Relaxed structures from a DFT study of CH2N adsorbed on Ru(10-15)

They can include metastable forms and reference structures, such as a clean host or a free molecule. Learned potentials proposed many of the starting structures, and made any amorphous part.

A slab (CH2NRu80), relaxed in rev-vdW-DF2 with the first 40 atoms held:
84
Lattice="12.5651 0 0 -1.1695 10.7792 0 0 0 22.5" pbc="T T F"
Ru 6.883 0.747 6
Ru 6.591 3.442 6
Ru 6.299 6.136 6
Ru 6.006 8.831 6
Ru 0.308 0.034 6.134
Ru 0.016 2.728 6.134
Ru -0.276 5.423 6.134
Ru -0.569 8.118 6.134
Ru 4.544 1.856 6.804
Ru 4.252 4.551 6.804
Ru 3.96 7.246 6.804
Ru 3.667 9.941 6.804
Ru 10.535 1.143 6.937
Ru 10.242 3.838 6.937
Ru 9.95 6.533 6.937
Ru 9.657 9.227 6.937
Ru 2.498 0.271 7.607
Ru 2.205 2.966 7.607
Ru 1.913 5.661 7.607
Ru 1.621 8.355 7.607
Ru 8.196 2.252 7.741
Ru 7.903 4.947 7.741
Ru 7.611 7.642 7.741
Ru 7.318 10.337 7.741
Ru 0.159 1.381 8.411
Ru -0.134 4.075 8.411
Ru -0.426 6.77 8.411
Ru -0.718 9.465 8.411
Ru 6.149 0.667 8.544
Ru 5.857 3.362 8.544
Ru 5.564 6.057 8.544
Ru 5.272 8.752 8.544
Ru 10.385 2.49 9.214
Ru 10.092 5.185 9.214
Ru 9.8 7.88 9.214
Ru 9.508 10.574 9.214
Ru 3.81 1.777 9.348
Ru 3.518 4.471 9.348
Ru 3.225 7.166 9.348
Ru 2.933 9.861 9.348
Ru 8.349 0.903 10.008
Ru 8.056 3.606 10.008
Ru 7.754 6.295 9.994
Ru 7.471 8.988 10.014
Ru 1.767 0.196 10.11
Ru 1.479 2.879 10.107
Ru 1.184 5.591 10.124
Ru 0.889 8.264 10.133
Ru 6.008 2.016 10.792
Ru 5.712 4.71 10.796
Ru 5.414 7.404 10.797
Ru 5.123 10.102 10.796
Ru 11.963 1.306 10.941
Ru 11.672 3.979 10.92
Ru 11.387 6.675 10.912
Ru 11.085 9.396 10.928
Ru 3.921 0.426 11.644
Ru 3.631 3.12 11.648
Ru 9.629 2.41 11.739
Ru 3.326 5.821 11.651
Ru 9.041 7.798 11.749
Ru 3.038 8.505 11.652
Ru 8.755 10.49 11.742
Ru 9.343 5.098 11.751
Ru 1.569 1.537 12.322
Ru 1.317 4.182 12.304
Ru 0.708 9.672 12.313
Ru 1.038 6.935 12.398
Ru 7.547 0.819 12.471
Ru 7.257 3.517 12.47
Ru 6.964 6.21 12.47
Ru 6.666 8.907 12.474
Ru 11.891 2.684 13.086
Ru 11.54 5.28 13.128
Ru 11.183 8.102 13.12
Ru 11.016 10.762 13.09
Ru 5.319 1.942 13.225
Ru 5.026 4.638 13.229
Ru 4.729 7.328 13.232
Ru 4.439 10.025 13.23
N -0.093 6.791 14.064
C -0.441 7.69 15.045
H 0.324 8.399 15.381
H 11.396 7.363 15.797

A slab (CH2NRu80), relaxed in rev-vdW-DF2 with the first 40 atoms held:
84
Lattice="12.5651 0 0 -1.1695 10.7792 0 0 0 22.5" pbc="T T F"
Ru 6.883 0.747 6
Ru 6.591 3.442 6
Ru 6.299 6.136 6
Ru 6.006 8.831 6
Ru 0.308 0.034 6.134
Ru 0.016 2.728 6.134
Ru -0.276 5.423 6.134
Ru -0.569 8.118 6.134
Ru 4.544 1.856 6.804
Ru 4.252 4.551 6.804
Ru 3.96 7.246 6.804
Ru 3.667 9.941 6.804
Ru 10.535 1.143 6.937
Ru 10.242 3.838 6.937
Ru 9.95 6.533 6.937
Ru 9.657 9.227 6.937
Ru 2.498 0.271 7.607
Ru 2.205 2.966 7.607
Ru 1.913 5.661 7.607
Ru 1.621 8.355 7.607
Ru 8.196 2.252 7.741
Ru 7.903 4.947 7.741
Ru 7.611 7.642 7.741
Ru 7.318 10.337 7.741
Ru 0.159 1.381 8.411
Ru -0.134 4.075 8.411
Ru -0.426 6.77 8.411
Ru -0.718 9.465 8.411
Ru 6.149 0.667 8.544
Ru 5.857 3.362 8.544
Ru 5.564 6.057 8.544
Ru 5.272 8.752 8.544
Ru 10.385 2.49 9.214
Ru 10.092 5.185 9.214
Ru 9.8 7.88 9.214
Ru 9.508 10.574 9.214
Ru 3.81 1.777 9.348
Ru 3.518 4.471 9.348
Ru 3.225 7.166 9.348
Ru 2.933 9.861 9.348
Ru 8.346 0.905 10.011
Ru 8.054 3.6 10.009
Ru 7.765 6.3 10.016
Ru 7.473 8.993 10.01
Ru 1.765 0.191 10.109
Ru 1.471 2.888 10.112
Ru 1.18 5.585 10.11
Ru 0.89 8.277 10.113
Ru 5.984 2.009 10.802
Ru 5.699 4.72 10.8
Ru 5.417 7.403 10.794
Ru 5.126 10.106 10.793
Ru 11.972 1.297 10.933
Ru 11.674 3.993 10.935
Ru 11.385 6.691 10.934
Ru 11.09 9.385 10.937
Ru 3.629 3.107 11.59
Ru 3.924 0.425 11.652
Ru 9.623 2.408 11.74
Ru 9.328 5.102 11.744
Ru 3.342 5.813 11.656
Ru 9.046 7.8 11.743
Ru 3.05 8.508 11.656
Ru 8.761 10.492 11.736
Ru 1.578 1.534 12.316
Ru 1.286 4.229 12.315
Ru 0.989 6.924 12.326
Ru 0.702 9.615 12.323
Ru 7.305 3.526 12.445
Ru 7.534 0.827 12.48
Ru 6.976 6.219 12.474
Ru 6.675 8.913 12.468
Ru 11.89 2.652 13.079
Ru 11.593 5.348 13.079
Ru 11.307 8.044 13.081
Ru 11.014 10.74 13.081
Ru 4.741 7.352 13.23
Ru 4.449 10.033 13.23
Ru 5.362 1.897 13.316
Ru 4.987 4.689 13.291
N 5.023 3.215 14.652
C 5.572 4.244 15.358
H 6.651 4.257 15.565
H 4.936 4.73 16.109

A slab (CH2NRu80), relaxed in rev-vdW-DF2 with the first 40 atoms held:
84
Lattice="12.5651 0 0 -1.1695 10.7792 0 0 0 22.5" pbc="T T F"
Ru 6.883 0.747 6
Ru 6.591 3.442 6
Ru 6.299 6.136 6
Ru 6.006 8.831 6
Ru 0.308 0.034 6.134
Ru 0.016 2.728 6.134
Ru -0.276 5.423 6.134
Ru -0.569 8.118 6.134
Ru 4.544 1.856 6.804
Ru 4.252 4.551 6.804
Ru 3.96 7.246 6.804
Ru 3.667 9.941 6.804
Ru 10.535 1.143 6.937
Ru 10.242 3.838 6.937
Ru 9.95 6.533 6.937
Ru 9.657 9.227 6.937
Ru 2.498 0.271 7.607
Ru 2.205 2.966 7.607
Ru 1.913 5.661 7.607
Ru 1.621 8.355 7.607
Ru 8.196 2.252 7.741
Ru 7.903 4.947 7.741
Ru 7.611 7.642 7.741
Ru 7.318 10.337 7.741
Ru 0.159 1.381 8.411
Ru -0.134 4.075 8.411
Ru -0.426 6.77 8.411
Ru -0.718 9.465 8.411
Ru 6.149 0.667 8.544
Ru 5.857 3.362 8.544
Ru 5.564 6.057 8.544
Ru 5.272 8.752 8.544
Ru 10.385 2.49 9.214
Ru 10.092 5.185 9.214
Ru 9.8 7.88 9.214
Ru 9.508 10.574 9.214
Ru 3.81 1.777 9.348
Ru 3.518 4.471 9.348
Ru 3.225 7.166 9.348
Ru 2.933 9.861 9.348
Ru 8.35 0.903 10.012
Ru 8.055 3.6 10.006
Ru 7.764 6.299 10.011
Ru 7.461 8.99 9.992
Ru 1.771 0.188 10.125
Ru 1.475 2.887 10.11
Ru 1.181 5.58 10.111
Ru 0.893 8.28 10.126
Ru 6.001 2.019 10.794
Ru 5.715 4.711 10.791
Ru 5.419 7.402 10.794
Ru 5.124 10.1 10.795
Ru 11.958 1.307 10.925
Ru 11.667 3.993 10.94
Ru 11.375 6.678 10.925
Ru 11.071 9.38 10.925
Ru 3.928 0.427 11.646
Ru 3.626 3.121 11.644
Ru 3.334 5.814 11.646
Ru 3.049 8.51 11.646
Ru 9.627 2.408 11.736
Ru 9.334 5.103 11.737
Ru 9.035 7.792 11.753
Ru 8.74 10.496 11.756
Ru 1.592 1.579 12.307
Ru 1.272 4.226 12.325
Ru 1.016 6.883 12.308
Ru 0.725 9.621 12.373
Ru 7.548 0.823 12.47
Ru 7.254 3.515 12.47
Ru 6.963 6.209 12.471
Ru 6.667 8.902 12.473
Ru 12.094 0.008 13.126
Ru 11.89 2.636 13.083
Ru 11.594 5.366 13.082
Ru 11.229 7.977 13.127
Ru 5.316 1.937 13.228
Ru 5.022 4.635 13.225
Ru 4.73 7.334 13.226
Ru 4.446 10.025 13.23
N -0.459 9.494 14.119
C 0.811 9.629 14.603
H 1.304 8.741 15.014
H 1.106 10.601 15.014

A slab (CH2NRu80), relaxed in rev-vdW-DF2 with the first 40 atoms held:
84
Lattice="12.5651 0 0 -1.1695 10.7792 0 0 0 22.5" pbc="T T F"
Ru 6.883 0.747 6
Ru 6.591 3.442 6
Ru 6.299 6.136 6
Ru 6.006 8.831 6
Ru 0.308 0.034 6.134
Ru 0.016 2.728 6.134
Ru -0.276 5.423 6.134
Ru -0.569 8.118 6.134
Ru 4.544 1.856 6.804
Ru 4.252 4.551 6.804
Ru 3.96 7.246 6.804
Ru 3.667 9.941 6.804
Ru 10.535 1.143 6.937
Ru 10.242 3.838 6.937
Ru 9.95 6.533 6.937
Ru 9.657 9.227 6.937
Ru 2.498 0.271 7.607
Ru 2.205 2.966 7.607
Ru 1.913 5.661 7.607
Ru 1.621 8.355 7.607
Ru 8.196 2.252 7.741
Ru 7.903 4.947 7.741
Ru 7.611 7.642 7.741
Ru 7.318 10.337 7.741
Ru 0.159 1.381 8.411
Ru -0.134 4.075 8.411
Ru -0.426 6.77 8.411
Ru -0.718 9.465 8.411
Ru 6.149 0.667 8.544
Ru 5.857 3.362 8.544
Ru 5.564 6.057 8.544
Ru 5.272 8.752 8.544
Ru 10.385 2.49 9.214
Ru 10.092 5.185 9.214
Ru 9.8 7.88 9.214
Ru 9.508 10.574 9.214
Ru 3.81 1.777 9.348
Ru 3.518 4.471 9.348
Ru 3.225 7.166 9.348
Ru 2.933 9.861 9.348
Ru 8.348 0.908 10.008
Ru 8.056 3.601 10.009
Ru 7.764 6.294 10.008
Ru 7.474 8.991 10.015
Ru 1.762 0.191 10.109
Ru 1.475 2.886 10.112
Ru 1.178 5.58 10.109
Ru 0.89 8.275 10.112
Ru 6.003 2.01 10.79
Ru 5.71 4.715 10.79
Ru 5.414 7.401 10.798
Ru 5.121 10.103 10.797
Ru 11.969 1.301 10.934
Ru 11.675 3.994 10.935
Ru 11.387 6.687 10.933
Ru 11.09 9.383 10.934
Ru 3.921 0.428 11.638
Ru 3.338 5.812 11.639
Ru 3.053 8.511 11.617
Ru 9.627 2.408 11.741
Ru 3.637 3.121 11.653
Ru 9.336 5.103 11.742
Ru 9.04 7.795 11.745
Ru 8.747 10.495 11.746
Ru 1.576 1.537 12.323
Ru 1.285 4.224 12.323
Ru 0.998 6.925 12.316
Ru 0.702 9.617 12.316
Ru 7.549 0.82 12.473
Ru 7.256 3.515 12.467
Ru 6.964 6.211 12.473
Ru 6.718 8.909 12.454
Ru 11.89 2.655 13.08
Ru 11.599 5.351 13.078
Ru 11.303 8.041 13.079
Ru 11.012 10.738 13.078
Ru 5.327 1.931 13.224
Ru 5.034 4.646 13.224
Ru 4.737 7.283 13.289
Ru 4.434 10.072 13.288
N 4.708 8.692 14.723
C 4.673 8.687 16.004
H 4.76 7.748 16.567
H 4.562 9.622 16.568

A slab (CH2NRu80), relaxed in rev-vdW-DF2 with the first 40 atoms held:
84
Lattice="12.5651 0 0 -1.1695 10.7792 0 0 0 22.5" pbc="T T F"
Ru 6.883 0.747 6
Ru 6.591 3.442 6
Ru 6.299 6.136 6
Ru 6.006 8.831 6
Ru 0.308 0.034 6.134
Ru 0.016 2.728 6.134
Ru -0.276 5.423 6.134
Ru -0.569 8.118 6.134
Ru 4.544 1.856 6.804
Ru 4.252 4.551 6.804
Ru 3.96 7.246 6.804
Ru 3.667 9.941 6.804
Ru 10.535 1.143 6.937
Ru 10.242 3.838 6.937
Ru 9.95 6.533 6.937
Ru 9.657 9.227 6.937
Ru 2.498 0.271 7.607
Ru 2.205 2.966 7.607
Ru 1.913 5.661 7.607
Ru 1.621 8.355 7.607
Ru 8.196 2.252 7.741
Ru 7.903 4.947 7.741
Ru 7.611 7.642 7.741
Ru 7.318 10.337 7.741
Ru 0.159 1.381 8.411
Ru -0.134 4.075 8.411
Ru -0.426 6.77 8.411
Ru -0.718 9.465 8.411
Ru 6.149 0.667 8.544
Ru 5.857 3.362 8.544
Ru 5.564 6.057 8.544
Ru 5.272 8.752 8.544
Ru 10.385 2.49 9.214
Ru 10.092 5.185 9.214
Ru 9.8 7.88 9.214
Ru 9.508 10.574 9.214
Ru 3.81 1.777 9.348
Ru 3.518 4.471 9.348
Ru 3.225 7.166 9.348
Ru 2.933 9.861 9.348
Ru 8.351 0.909 10.001
Ru 8.051 3.598 10.011
Ru 7.767 6.299 10.005
Ru 7.473 8.988 10.005
Ru 1.766 0.192 10.128
Ru 1.447 2.883 10.098
Ru 1.184 5.576 10.13
Ru 0.896 8.274 10.117
Ru 5.985 2.003 10.808
Ru 5.694 4.716 10.801
Ru 5.413 7.402 10.796
Ru 5.123 10.103 10.795
Ru 11.975 1.293 10.927
Ru 11.685 3.999 10.927
Ru 11.38 6.689 10.937
Ru 11.087 9.38 10.936
Ru 3.937 0.413 11.644
Ru 3.67 3.13 11.59
Ru 3.353 5.833 11.642
Ru 9.323 5.109 11.743
Ru 9.054 7.802 11.737
Ru 3.049 8.514 11.658
Ru 8.748 10.486 11.744
Ru 9.595 2.406 11.768
Ru 0.992 6.917 12.329
Ru 0.7 9.618 12.329
Ru 1.562 1.467 12.405
Ru 1.262 4.278 12.418
Ru 7.586 0.811 12.462
Ru 7.255 3.502 12.473
Ru 6.973 6.212 12.464
Ru 6.669 8.906 12.467
Ru 11.735 2.637 13.077
Ru 11.597 5.341 13.075
Ru 11.316 8.043 13.081
Ru 11.01 10.742 13.078
Ru 4.745 7.345 13.23
Ru 4.451 10.036 13.23
Ru 5.309 1.964 13.282
N 2.525 2.971 13.305
Ru 5.08 4.649 13.28
C 3.599 3.044 14.239
H 3.642 4.074 14.716
H 3.546 2.309 15.068

A slab (CH2NRu80), relaxed in rev-vdW-DF2 with the first 40 atoms held:
84
Lattice="12.5651 0 0 -1.1695 10.7792 0 0 0 22.5" pbc="T T F"
Ru 6.883 0.747 6
Ru 6.591 3.442 6
Ru 6.299 6.136 6
Ru 6.006 8.831 6
Ru 0.308 0.034 6.134
Ru 0.016 2.728 6.134
Ru -0.276 5.423 6.134
Ru -0.569 8.118 6.134
Ru 4.544 1.856 6.804
Ru 4.252 4.551 6.804
Ru 3.96 7.246 6.804
Ru 3.667 9.941 6.804
Ru 10.535 1.143 6.937
Ru 10.242 3.838 6.937
Ru 9.95 6.533 6.937
Ru 9.657 9.227 6.937
Ru 2.498 0.271 7.607
Ru 2.205 2.966 7.607
Ru 1.913 5.661 7.607
Ru 1.621 8.355 7.607
Ru 8.196 2.252 7.741
Ru 7.903 4.947 7.741
Ru 7.611 7.642 7.741
Ru 7.318 10.337 7.741
Ru 0.159 1.381 8.411
Ru -0.134 4.075 8.411
Ru -0.426 6.77 8.411
Ru -0.718 9.465 8.411
Ru 6.149 0.667 8.544
Ru 5.857 3.362 8.544
Ru 5.564 6.057 8.544
Ru 5.272 8.752 8.544
Ru 10.385 2.49 9.214
Ru 10.092 5.185 9.214
Ru 9.8 7.88 9.214
Ru 9.508 10.574 9.214
Ru 3.81 1.777 9.348
Ru 3.518 4.471 9.348
Ru 3.225 7.166 9.348
Ru 2.933 9.861 9.348
Ru 8.347 0.904 10.006
Ru 8.052 3.6 10.017
Ru 7.738 6.293 9.987
Ru 7.472 8.988 10.015
Ru 1.766 0.189 10.115
Ru 1.478 2.884 10.115
Ru 1.183 5.576 10.115
Ru 0.89 8.274 10.114
Ru 5.994 2.004 10.796
Ru 5.714 4.722 10.806
Ru 5.42 7.393 10.808
Ru 5.113 10.109 10.794
Ru 11.965 1.305 10.938
Ru 11.678 4.007 10.947
Ru 11.407 6.694 10.935
Ru 11.093 9.376 10.945
Ru 3.929 0.429 11.637
Ru 3.641 3.119 11.644
Ru 3.337 5.817 11.642
Ru 3.05 8.514 11.648
Ru 9.625 2.41 11.738
Ru 9.362 5.048 11.741
Ru 9.065 7.853 11.75
Ru 8.747 10.484 11.739
Ru 1.567 1.536 12.326
Ru 1.314 4.205 12.328
Ru 1.005 6.919 12.322
Ru 0.699 9.618 12.333
Ru 7.557 0.821 12.473
Ru 7.234 3.47 12.475
Ru 6.639 8.944 12.474
Ru 6.947 6.208 12.6
Ru 11.901 2.657 13.086
Ru 11.598 5.402 13.124
Ru 11.356 8.049 13.131
Ru 11.011 10.753 13.087
Ru 5.31 1.936 13.235
Ru 5.02 4.634 13.234
N 8.88 6.411 13.152
Ru 4.727 7.331 13.235
Ru 4.43 10.025 13.233
C 9.916 6.375 14.134
H 10.073 7.421 14.597
H 9.704 5.71 14.991
